Relaxed structures from a DFT study of Cr on Ni's site at the 1/2⟨110⟩ edge dislocation in Ni (Fm-3m)

They can include metastable forms and reference structures, such as a clean host or a free molecule. Learned potentials proposed many of the starting structures, and made any amorphous part.

The defect in the dipole's cell (CrNi743, net moment 477.8 μB), relaxed in RPBE with the first 500 atoms held:
744
Lattice="39.1815 0 0 0.065 24.6281 2.177 0 0 8.7077" pbc="T T T"
Ni 5.108 1.244 0.644
Ni 7.734 1.296 0.631
Ni 10.379 1.299 0.629
Ni 13.014 1.258 0.639
Ni 31.193 6.863 0.636
Ni 33.701 6.915 0.635
Ni 36.202 7.001 0.634
Ni 38.684 7.111 0.64
Ni 26.06 0.731 0.725
Ni 28.665 0.705 0.728
Ni 31.269 0.728 0.726
Ni 23.46 0.802 0.715
Ni 33.866 0.796 0.716
Ni 20.858 0.911 0.698
Ni 36.464 0.9 0.699
Ni 18.248 1.038 0.679
Ni 39.068 1.021 0.682
Ni 2.495 1.144 0.663
Ni 15.633 1.165 0.658
Ni 1.95 7.242 0.672
Ni 16.267 7.271 0.694
Ni 4.35 7.377 0.751
Ni 13.881 7.39 0.792
Ni 6.726 7.414 0.866
Ni 9.112 7.386 0.933
Ni 11.504 7.396 0.901
Ni 17.029 3.124 1.344
Ni 3.725 3.226 1.322
Ni 14.4 3.247 1.309
Ni 6.372 3.305 1.284
Ni 9.052 3.316 1.261
Ni 11.738 3.307 1.273
Ni 24.807 2.797 1.403
Ni 27.382 2.752 1.409
Ni 29.956 2.751 1.409
Ni 32.53 2.794 1.404
Ni 22.227 2.881 1.39
Ni 35.106 2.874 1.392
Ni 19.637 2.994 1.37
Ni 37.691 2.981 1.375
Ni 1.107 3.103 1.352
Ni 32.411 8.943 1.363
Ni 34.887 9.013 1.372
Ni 37.35 9.117 1.386
Ni 0.614 9.246 1.412
Ni 34.765 15.207 1.408
Ni 3.046 9.382 1.454
Ni 15.171 9.404 1.471
Ni 5.475 9.473 1.51
Ni 12.743 9.474 1.529
Ni 37.196 15.342 1.452
Ni 0.458 15.472 1.48
Ni 2.919 15.581 1.495
Ni 5.393 15.655 1.505
Ni 7.874 15.692 1.512
Ni 10.355 15.694 1.513
Ni 12.835 15.663 1.506
Ni 7.901 9.487 1.557
Ni 10.321 9.48 1.565
Ni 7.706 5.32 1.839
Ni 10.4 5.315 1.826
Ni 4.979 5.29 1.928
Ni 13.115 5.297 1.888
Ni 18.449 5.08 2.047
Ni 2.304 5.186 2.016
Ni 15.824 5.208 1.991
Ni 26.131 4.813 2.101
Ni 28.675 4.793 2.104
Ni 31.219 4.811 2.102
Ni 23.583 4.872 2.093
Ni 33.765 4.868 2.095
Ni 21.026 4.964 2.076
Ni 36.318 4.956 2.081
Ni 38.884 5.065 2.058
Ni 33.618 11.035 2.101
Ni 36.073 11.129 2.122
Ni 38.519 11.255 2.146
Ni 6.521 23.87 2.143
Ni 9.123 23.899 2.14
Ni 11.729 23.88 2.143
Ni 1.777 11.389 2.175
Ni 4.22 11.498 2.208
Ni 13.998 11.509 2.219
Ni 6.668 11.551 2.242
Ni 35.863 17.345 2.189
Ni 38.304 17.478 2.225
Ni 1.602 17.592 2.234
Ni 4.101 17.68 2.233
Ni 6.608 17.737 2.232
Ni 11.627 17.743 2.233
Ni 9.118 17.758 2.233
Ni 30.05 23.306 2.238
Ni 32.679 23.351 2.227
Ni 35.293 23.446 2.207
Ni 37.903 23.568 2.189
Ni 1.325 23.69 2.171
Ni 16.931 23.709 2.169
Ni 3.924 23.797 2.155
Ni 14.329 23.814 2.152
Ni 9.111 11.559 2.261
Ni 11.552 11.55 2.251
Ni 1.19 1.083 2.85
Ni 16.941 1.103 2.846
Ni 3.801 1.199 2.83
Ni 14.324 1.217 2.825
Ni 6.419 1.277 2.813
Ni 9.055 1.302 2.806
Ni 11.7 1.285 2.81
Ni 29.938 6.85 2.813
Ni 32.447 6.885 2.813
Ni 34.953 6.954 2.812
Ni 37.446 7.053 2.812
Ni 0.732 7.174 2.829
Ni 17.476 7.196 2.843
Ni 34.812 13.142 2.85
Ni 27.362 0.712 2.904
Ni 29.968 0.711 2.905
Ni 24.76 0.761 2.898
Ni 32.568 0.757 2.899
Ni 35.164 0.845 2.885
Ni 22.16 0.853 2.884
Ni 19.554 0.973 2.865
Ni 37.765 0.959 2.868
Ni 3.156 7.313 2.882
Ni 15.07 7.342 2.914
Ni 37.253 13.266 2.881
Ni 0.512 13.399 2.909
Ni 2.961 13.516 2.931
Ni 5.305 19.762 2.947
Ni 7.85 19.805 2.942
Ni 10.393 19.809 2.942
Ni 12.938 19.773 2.947
Ni 5.539 7.412 2.986
Ni 12.693 7.405 3.028
Ni 5.42 13.593 2.951
Ni 7.882 13.627 2.967
Ni 10.342 13.628 2.97
Ni 12.802 13.6 2.956
Ni 36.792 19.465 3.01
Ni 0.195 19.583 2.977
Ni 2.755 19.685 2.958
Ni 7.917 7.398 3.088
Ni 10.31 7.385 3.107
Ni 34.149 19.347 3.078
Ni 7.709 3.316 3.446
Ni 10.396 3.313 3.439
Ni 38.988 3.041 3.541
Ni 18.335 3.058 3.535
Ni 2.413 3.166 3.515
Ni 15.718 3.189 3.505
Ni 5.044 3.275 3.48
Ni 13.074 3.287 3.467
Ni 33.65 8.973 3.544
Ni 28.669 2.746 3.586
Ni 23.518 2.835 3.574
Ni 26.095 2.769 3.584
Ni 31.243 2.767 3.585
Ni 33.817 2.83 3.576
Ni 20.934 2.935 3.558
Ni 36.397 2.925 3.561
Ni 36.121 9.061 3.555
Ni 38.576 9.179 3.574
Ni 1.832 9.315 3.608
Ni 35.98 15.273 3.609
Ni 38.416 15.409 3.645
Ni 3.975 21.765 3.647
Ni 6.55 21.832 3.638
Ni 11.697 21.841 3.638
Ni 14.274 21.78 3.647
Ni 9.123 21.859 3.636
Ni 4.26 9.437 3.658
Ni 13.957 9.45 3.677
Ni 6.689 9.487 3.714
Ni 9.111 9.482 3.743
Ni 11.531 9.481 3.729
Ni 1.686 15.53 3.666
Ni 4.155 15.623 3.677
Ni 6.633 15.678 3.686
Ni 9.115 15.697 3.69
Ni 11.595 15.683 3.687
Ni 32.739 21.32 3.747
Ni 35.373 21.423 3.711
Ni 37.983 21.548 3.684
Ni 1.394 21.666 3.663
Ni 9.055 5.318 4.001
Ni 11.751 5.312 4.023
Ni 6.346 5.315 4.052
Ni 14.48 5.262 4.12
Ni 19.742 5.019 4.241
Ni 37.598 5.008 4.248
Ni 0.997 5.125 4.218
Ni 17.145 5.144 4.201
Ni 3.63 5.245 4.156
Ni 24.858 4.838 4.275
Ni 27.404 4.798 4.28
Ni 29.947 4.797 4.28
Ni 32.491 4.835 4.277
Ni 22.306 4.915 4.263
Ni 35.04 4.909 4.266
Ni 34.847 11.077 4.288
Ni 37.297 11.19 4.31
Ni 0.557 11.322 4.337
Ni 34.66 17.274 4.329
Ni 2.625 23.747 4.339
Ni 5.222 23.839 4.325
Ni 15.63 23.765 4.337
Ni 7.821 23.89 4.318
Ni 10.426 23.895 4.318
Ni 13.029 23.852 4.323
Ni 2.998 11.449 4.368
Ni 5.444 11.532 4.402
Ni 12.774 11.536 4.413
Ni 7.89 11.559 4.431
Ni 10.331 11.557 4.436
Ni 37.078 17.414 4.389
Ni 0.359 17.538 4.409
Ni 2.849 17.64 4.411
Ni 5.354 17.713 4.409
Ni 12.881 17.723 4.41
Ni 7.863 17.752 4.409
Ni 10.373 17.755 4.41
Ni 31.367 23.322 4.411
Ni 33.986 23.393 4.394
Ni 36.598 23.506 4.375
Ni 18.234 23.647 4.355
Ni 39.206 23.63 4.357
Ni 18.248 1.038 5.032
Ni 39.068 1.021 5.036
Ni 2.495 1.144 5.017
Ni 5.109 1.244 4.998
Ni 15.633 1.165 5.012
Ni 7.734 1.296 4.985
Ni 10.379 1.299 4.983
Ni 13.014 1.258 4.993
Ni 31.193 6.863 4.99
Ni 33.701 6.915 4.989
Ni 36.202 7.001 4.988
Ni 38.684 7.111 4.994
Ni 1.95 7.242 5.026
Ni 16.267 7.271 5.048
Ni 36.033 13.2 5.043
Ni 26.06 0.731 5.079
Ni 28.665 0.706 5.082
Ni 31.269 0.728 5.08
Ni 23.46 0.802 5.069
Ni 33.866 0.796 5.069
Ni 20.858 0.911 5.052
Ni 36.464 0.9 5.053
Ni 4.35 7.376 5.105
Ni 13.881 7.39 5.146
Ni 38.473 13.333 5.073
Ni 1.735 13.461 5.097
Ni 4.189 13.56 5.118
Ni 6.651 13.615 5.137
Ni 9.112 13.63 5.148
Ni 11.572 13.618 5.142
Ni 1.477 19.636 5.143
Ni 4.031 19.727 5.128
Ni 14.212 19.741 5.128
Ni 6.578 19.788 5.12
Ni 9.122 19.812 5.119
Ni 11.665 19.796 5.121
Ni 6.726 7.414 5.22
Ni 35.48 19.403 5.214
Ni 38.089 19.525 5.168
Ni 9.112 7.386 5.287
Ni 11.504 7.395 5.255
Ni 6.372 3.305 5.638
Ni 9.051 3.316 5.615
Ni 11.738 3.307 5.626
Ni 22.227 2.881 5.744
Ni 35.106 2.874 5.746
Ni 19.637 2.994 5.724
Ni 37.691 2.981 5.728
Ni 1.107 3.103 5.706
Ni 17.029 3.124 5.698
Ni 3.725 3.226 5.675
Ni 14.4 3.247 5.663
Ni 32.411 8.943 5.716
Ni 34.887 9.013 5.726
Ni 37.35 9.117 5.739
Ni 24.807 2.797 5.757
Ni 27.382 2.752 5.762
Ni 29.956 2.751 5.763
Ni 32.53 2.794 5.758
Ni 0.614 9.246 5.765
Ni 3.046 9.382 5.808
Ni 15.171 9.404 5.825
Ni 34.765 15.207 5.761
Ni 37.196 15.342 5.806
Ni 0.458 15.472 5.834
Ni 2.919 15.581 5.849
Ni 0.1 21.609 5.85
Ni 2.686 21.719 5.832
Ni 15.564 21.736 5.831
Ni 5.263 21.803 5.819
Ni 12.985 21.815 5.818
Ni 7.837 21.851 5.813
Ni 10.41 21.855 5.814
Ni 5.475 9.473 5.864
Ni 7.901 9.487 5.911
Ni 10.321 9.48 5.919
Ni 12.743 9.474 5.883
Ni 5.393 15.655 5.858
Ni 7.874 15.692 5.866
Ni 10.355 15.694 5.867
Ni 12.835 15.663 5.86
Ni 34.06 21.365 5.905
Ni 36.681 21.485 5.874
Ni 7.706 5.32 6.193
Ni 10.4 5.315 6.18
Ni 13.115 5.297 6.241
Ni 15.824 5.208 6.345
Ni 4.98 5.29 6.282
Ni 23.583 4.872 6.447
Ni 33.765 4.868 6.449
Ni 21.026 4.964 6.43
Ni 36.318 4.956 6.435
Ni 18.449 5.08 6.401
Ni 38.884 5.065 6.412
Ni 2.304 5.186 6.37
Ni 26.131 4.813 6.455
Ni 28.675 4.793 6.458
Ni 31.219 4.811 6.456
Ni 33.618 11.035 6.455
Ni 36.073 11.129 6.476
Ni 38.519 11.255 6.5
Ni 1.777 11.389 6.529
Ni 35.863 17.345 6.543
Ni 37.903 23.568 6.542
Ni 1.325 23.69 6.525
Ni 16.931 23.709 6.523
Ni 3.924 23.797 6.508
Ni 14.329 23.814 6.506
Ni 6.521 23.87 6.497
Ni 9.123 23.899 6.494
Ni 11.729 23.88 6.496
Ni 4.22 11.498 6.562
Ni 13.998 11.509 6.572
Ni 6.668 11.551 6.596
Ni 9.111 11.559 6.614
Ni 11.552 11.55 6.605
Ni 38.304 17.478 6.579
Ni 1.602 17.592 6.588
Ni 4.101 17.68 6.587
Ni 6.608 17.737 6.586
Ni 11.627 17.743 6.587
Ni 9.118 17.758 6.587
Ni 30.05 23.306 6.592
Ni 32.679 23.351 6.581
Ni 35.293 23.446 6.561
Ni 35.164 0.845 7.239
Ni 22.16 0.853 7.238
Ni 19.554 0.973 7.219
Ni 37.765 0.959 7.222
Ni 1.19 1.083 7.204
Ni 16.941 1.103 7.2
Ni 3.801 1.199 7.184
Ni 14.324 1.217 7.179
Ni 6.419 1.277 7.167
Ni 9.056 1.302 7.16
Ni 11.699 1.285 7.164
Ni 29.938 6.85 7.167
Ni 32.447 6.885 7.167
Ni 34.953 6.954 7.166
Ni 37.446 7.053 7.167
Ni 0.732 7.174 7.183
Ni 17.476 7.196 7.197
Ni 3.156 7.313 7.236
Ni 34.812 13.142 7.204
Ni 37.253 13.266 7.235
Ni 27.362 0.712 7.258
Ni 29.968 0.711 7.259
Ni 24.76 0.761 7.252
Ni 32.568 0.757 7.253
Ni 15.07 7.342 7.268
Ni 5.539 7.412 7.34
Ni 0.512 13.399 7.263
Ni 2.961 13.516 7.285
Ni 5.42 13.593 7.305
Ni 7.882 13.627 7.321
Ni 10.342 13.628 7.324
Ni 12.802 13.6 7.31
Ni 0.195 19.583 7.331
Ni 2.755 19.685 7.312
Ni 5.305 19.762 7.3
Ni 7.85 19.805 7.296
Ni 10.393 19.809 7.296
Ni 12.938 19.773 7.301
Ni 7.917 7.398 7.442
Ni 12.694 7.405 7.382
Ni 34.149 19.347 7.432
Ni 36.792 19.465 7.364
Ni 10.31 7.385 7.461
Ni 5.044 3.275 7.834
Ni 7.709 3.316 7.8
Ni 10.396 3.314 7.793
Ni 13.074 3.287 7.821
Ni 28.669 2.746 7.94
Ni 23.518 2.835 7.928
Ni 26.095 2.769 7.938
Ni 31.243 2.767 7.939
Ni 33.817 2.83 7.93
Ni 20.934 2.935 7.912
Ni 36.397 2.925 7.915
Ni 38.988 3.041 7.895
Ni 18.335 3.058 7.889
Ni 2.413 3.167 7.869
Ni 15.718 3.19 7.859
Ni 33.65 8.973 7.898
Ni 36.121 9.061 7.909
Ni 38.576 9.179 7.928
Ni 1.832 9.315 7.962
Ni 4.26 9.437 8.012
Ni 13.957 9.45 8.031
Ni 35.98 15.273 7.963
Ni 38.416 15.409 7.999
Ni 1.686 15.53 8.02
Ni 4.155 15.623 8.031
Ni 6.633 15.678 8.04
Ni 9.115 15.697 8.045
Ni 11.595 15.683 8.042
Ni 37.984 21.548 8.038
Ni 1.394 21.666 8.017
Ni 3.975 21.765 8.001
Ni 6.55 21.832 7.992
Ni 11.697 21.841 7.992
Ni 14.274 21.78 8.001
Ni 9.123 21.859 7.99
Ni 6.689 9.487 8.068
Ni 9.111 9.482 8.098
Ni 11.531 9.481 8.083
Ni 32.739 21.32 8.101
Ni 35.373 21.423 8.065
Ni 6.346 5.315 8.406
Ni 9.054 5.318 8.355
Ni 11.751 5.312 8.377
Ni 3.63 5.245 8.51
Ni 14.48 5.262 8.474
Ni 24.858 4.838 8.629
Ni 27.404 4.798 8.634
Ni 29.947 4.797 8.635
Ni 32.491 4.835 8.631
Ni 22.306 4.915 8.617
Ni 35.04 4.909 8.62
Ni 19.742 5.019 8.595
Ni 37.598 5.008 8.602
Ni 0.997 5.125 8.572
Ni 17.145 5.144 8.556
Ni 34.847 11.077 8.642
Ni 37.297 11.19 8.664
Ni 0.557 11.322 8.691
Ni 2.998 11.449 8.722
Ni 34.66 17.274 8.683
Ni 37.078 17.414 8.743
Ni 33.986 23.393 8.749
Ni 36.598 23.506 8.729
Ni 18.234 23.647 8.709
Ni 39.206 23.63 8.711
Ni 2.625 23.747 8.694
Ni 5.222 23.839 8.679
Ni 15.63 23.765 8.691
Ni 7.821 23.89 8.672
Ni 10.426 23.895 8.672
Ni 13.029 23.852 8.677
Ni 5.444 11.532 8.757
Ni 12.774 11.536 8.767
Ni 7.89 11.559 8.785
Ni 10.331 11.557 8.79
Ni 0.359 17.538 8.763
Ni 2.85 17.64 8.765
Ni 5.354 17.713 8.763
Ni 12.881 17.723 8.764
Ni 7.863 17.752 8.763
Ni 10.373 17.755 8.764
Ni 31.367 23.322 8.765
Ni 36.033 13.2 9.397
Ni 38.473 13.333 9.427
Ni 1.735 13.461 9.452
Ni 4.189 13.56 9.472
Ni 6.651 13.615 9.491
Ni 9.112 13.63 9.502
Ni 11.572 13.618 9.496
Ni 38.089 19.525 9.522
Ni 1.477 19.636 9.497
Ni 4.031 19.727 9.482
Ni 14.212 19.741 9.482
Ni 6.578 19.788 9.475
Ni 9.121 19.812 9.473
Ni 11.665 19.796 9.475
Ni 35.48 19.403 9.569
Ni 36.681 21.485 10.228
Ni 0.1 21.609 10.204
Ni 2.686 21.719 10.186
Ni 15.564 21.736 10.185
Ni 5.263 21.803 10.173
Ni 12.985 21.815 10.173
Ni 7.837 21.851 10.168
Ni 10.41 21.855 10.168
Ni 34.06 21.365 10.259
Ni 28.683 6.847 0.636
Ni 23.667 6.92 0.636
Ni 26.173 6.865 0.636
Ni 21.171 7.009 0.637
Ni 18.698 7.128 0.649
Ni 25.07 15.136 1.345
Ni 24.97 8.947 1.364
Ni 27.449 8.913 1.356
Ni 29.93 8.911 1.356
Ni 22.498 9.02 1.375
Ni 20.04 9.132 1.393
Ni 17.6 9.268 1.423
Ni 32.337 15.127 1.352
Ni 22.639 15.217 1.404
Ni 20.209 15.355 1.447
Ni 17.766 15.489 1.479
Ni 15.306 15.595 1.496
Ni 28.705 17.22 1.934
Ni 26.316 17.202 1.983
Ni 31.093 17.195 1.989
Ni 23.775 11.033 2.111
Ni 26.233 10.991 2.083
Ni 28.694 10.975 2.074
Ni 31.156 10.986 2.083
Ni 21.323 11.141 2.125
Ni 23.936 17.225 2.089
Ni 33.468 17.216 2.102
Ni 18.88 11.273 2.151
Ni 16.441 11.41 2.183
Ni 21.544 17.354 2.181
Ni 19.108 17.493 2.223
Ni 16.631 17.608 2.233
Ni 14.133 17.693 2.233
Ni 27.404 23.308 2.238
Ni 24.773 23.356 2.228
Ni 22.153 23.456 2.208
Ni 19.539 23.582 2.188
Ni 24.92 6.888 2.813
Ni 27.428 6.852 2.813
Ni 22.417 6.96 2.812
Ni 19.93 7.065 2.817
Ni 27.478 13.05 2.788
Ni 29.919 13.046 2.788
Ni 25.034 13.075 2.815
Ni 32.365 13.067 2.815
Ni 22.589 13.152 2.851
Ni 20.149 13.279 2.882
Ni 17.709 13.417 2.91
Ni 15.26 13.531 2.934
Ni 20.641 19.477 3.017
Ni 18.051 19.599 2.979
Ni 15.488 19.701 2.958
Ni 23.297 19.355 3.091
Ni 26.022 19.294 3.187
Ni 28.721 19.288 3.221
Ni 31.425 19.288 3.183
Ni 26.209 8.926 3.536
Ni 28.69 8.908 3.531
Ni 31.171 8.922 3.535
Ni 23.733 8.976 3.548
Ni 26.292 15.124 3.501
Ni 28.704 15.124 3.479
Ni 31.123 15.117 3.502
Ni 21.267 9.072 3.56
Ni 18.817 9.197 3.582
Ni 16.385 9.34 3.622
Ni 23.854 15.164 3.552
Ni 33.551 15.157 3.557
Ni 21.414 15.282 3.605
Ni 18.988 15.424 3.643
Ni 16.538 15.546 3.665
Ni 14.071 15.634 3.678
Ni 24.709 21.327 3.75
Ni 22.067 21.431 3.714
Ni 19.452 21.563 3.686
Ni 16.857 21.683 3.663
Ni 27.382 21.293 3.78
Ni 30.069 21.288 3.779
Ni 27.506 17.218 4.123
Ni 29.9 17.211 4.126
Ni 25.122 17.199 4.207
Ni 32.28 17.19 4.221
Ni 25.004 11.011 4.272
Ni 27.465 10.979 4.253
Ni 29.925 10.977 4.253
Ni 32.387 11.005 4.268
Ni 22.547 11.086 4.293
Ni 20.099 11.203 4.314
Ni 17.66 11.343 4.343
Ni 22.743 17.275 4.317
Ni 15.22 11.467 4.377
Ni 20.332 17.424 4.385
Ni 17.873 17.554 4.407
Ni 15.384 17.655 4.41
Ni 26.086 23.327 4.411
Ni 28.728 23.303 4.417
Ni 23.462 23.4 4.395
Ni 20.846 23.517 4.375
Ni 28.683 6.847 4.99
Ni 23.667 6.92 4.989
Ni 26.173 6.865 4.99
Ni 21.171 7.009 4.99
Ni 18.698 7.128 5.003
Ni 28.699 13.046 4.962
Ni 23.811 13.105 5.009
Ni 26.257 13.057 4.977
Ni 31.142 13.051 4.976
Ni 33.589 13.097 5.009
Ni 21.367 13.209 5.044
Ni 18.929 13.349 5.074
Ni 16.485 13.479 5.1
Ni 14.032 13.571 5.122
Ni 16.768 19.653 5.144
Ni 21.961 19.41 5.223
Ni 19.342 19.539 5.172
Ni 24.67 19.325 5.316
Ni 32.792 19.306 5.309
Ni 27.376 19.291 5.393
Ni 30.068 19.285 5.389
Ni 24.97 8.947 5.719
Ni 27.451 8.909 5.709
Ni 29.931 8.911 5.71
Ni 22.498 9.02 5.73
Ni 20.038 9.127 5.745
Ni 25.069 15.136 5.7
Ni 27.493 15.124 5.664
Ni 29.913 15.119 5.661
Ni 32.337 15.127 5.704
Ni 17.599 9.268 5.777
Ni 22.638 15.213 5.76
Ni 20.207 15.353 5.806
Ni 17.766 15.488 5.832
Ni 15.306 15.595 5.848
Ni 26.045 21.307 5.946
Ni 31.408 21.295 5.942
Ni 23.384 21.371 5.907
Ni 20.758 21.495 5.876
Ni 18.153 21.625 5.85
Ni 28.726 21.289 5.962
Ni 26.309 17.209 6.333
Ni 28.703 17.219 6.289
Ni 31.092 17.194 6.342
Ni 26.24 10.979 6.434
Ni 28.696 10.974 6.428
Ni 31.156 10.986 6.436
Ni 23.929 17.227 6.441
Ni 23.775 11.045 6.458
Ni 21.317 11.128 6.476
Ni 18.878 11.272 6.505
Ni 16.441 11.409 6.537
Ni 33.468 17.216 6.456
Ni 21.543 17.352 6.536
Ni 19.54 23.582 6.542
Ni 19.107 17.492 6.578
Ni 16.631 17.608 6.587
Ni 14.133 17.693 6.587
Ni 27.406 23.31 6.593
Ni 24.772 23.357 6.581
Ni 22.154 23.455 6.562
Ni 27.479 13.047 7.142
Ni 29.92 13.045 7.141
Ni 24.92 6.888 7.167
Ni 27.428 6.851 7.167
Ni 22.417 6.961 7.167
Ni 19.93 7.064 7.171
Ni 25.034 13.077 7.168
Ni 32.366 13.066 7.169
Ni 22.588 13.155 7.204
Ni 20.148 13.277 7.236
Ni 17.708 13.416 7.264
Ni 15.259 13.53 7.288
Ni 18.051 19.599 7.333
Ni 15.488 19.701 7.312
Ni 23.296 19.358 7.442
Ni 20.644 19.476 7.371
Ni 26.02 19.298 7.543
Ni 31.425 19.288 7.536
Ni 28.721 19.287 7.576
Ni 28.715 15.122 7.832
Ni 26.209 8.925 7.891
Ni 28.69 8.908 7.886
Ni 31.171 8.922 7.89
Ni 23.733 8.98 7.9
Ni 21.267 9.071 7.914
Ni 18.818 9.197 7.937
Ni 26.282 15.123 7.852
Ni 31.128 15.117 7.856
Cr 23.858 15.177 7.907
Ni 33.551 15.156 7.911
Ni 16.385 9.34 7.976
Ni 21.428 15.281 7.958
Ni 18.978 15.425 7.998
Ni 16.535 15.547 8.019
Ni 14.072 15.634 8.032
Ni 19.453 21.562 8.039
Ni 16.857 21.683 8.017
Ni 24.707 21.328 8.104
Ni 27.382 21.292 8.135
Ni 30.069 21.288 8.133
Ni 22.068 21.433 8.068
Ni 27.511 17.214 8.474
Ni 29.903 17.212 8.48
Ni 25.004 11.012 8.623
Ni 27.464 10.979 8.607
Ni 29.925 10.976 8.607
Ni 32.387 11.005 8.622
Ni 22.548 11.088 8.645
Ni 25.137 17.203 8.571
Ni 32.281 17.19 8.575
Ni 20.101 11.204 8.668
Ni 17.66 11.343 8.697
Ni 15.22 11.467 8.731
Ni 22.741 17.284 8.671
Ni 20.331 17.425 8.739
Ni 23.462 23.401 8.749
Ni 20.846 23.518 8.728
Ni 17.872 17.555 8.762
Ni 15.383 17.655 8.764
Ni 26.085 23.326 8.765
Ni 28.728 23.303 8.771
Ni 28.699 13.046 9.314
Ni 26.257 13.056 9.33
Ni 31.142 13.051 9.33
Ni 23.811 13.108 9.362
Ni 33.589 13.097 9.363
Ni 21.368 13.211 9.398
Ni 18.93 13.35 9.427
Ni 16.486 13.479 9.453
Ni 14.032 13.571 9.476
Ni 19.342 19.54 9.526
Ni 16.767 19.654 9.498
Ni 21.955 19.427 9.585
Ni 24.647 19.317 9.672
Ni 27.373 19.288 9.744
Ni 30.069 19.285 9.743
Ni 32.792 19.307 9.663
Ni 27.495 15.123 10.012
Ni 29.913 15.12 10.015
Ni 20.755 21.5 10.231
Ni 18.152 21.626 10.204
Ni 26.04 21.3 10.298
Ni 28.725 21.288 10.315
Ni 31.408 21.296 10.296
Ni 23.384 21.376 10.264
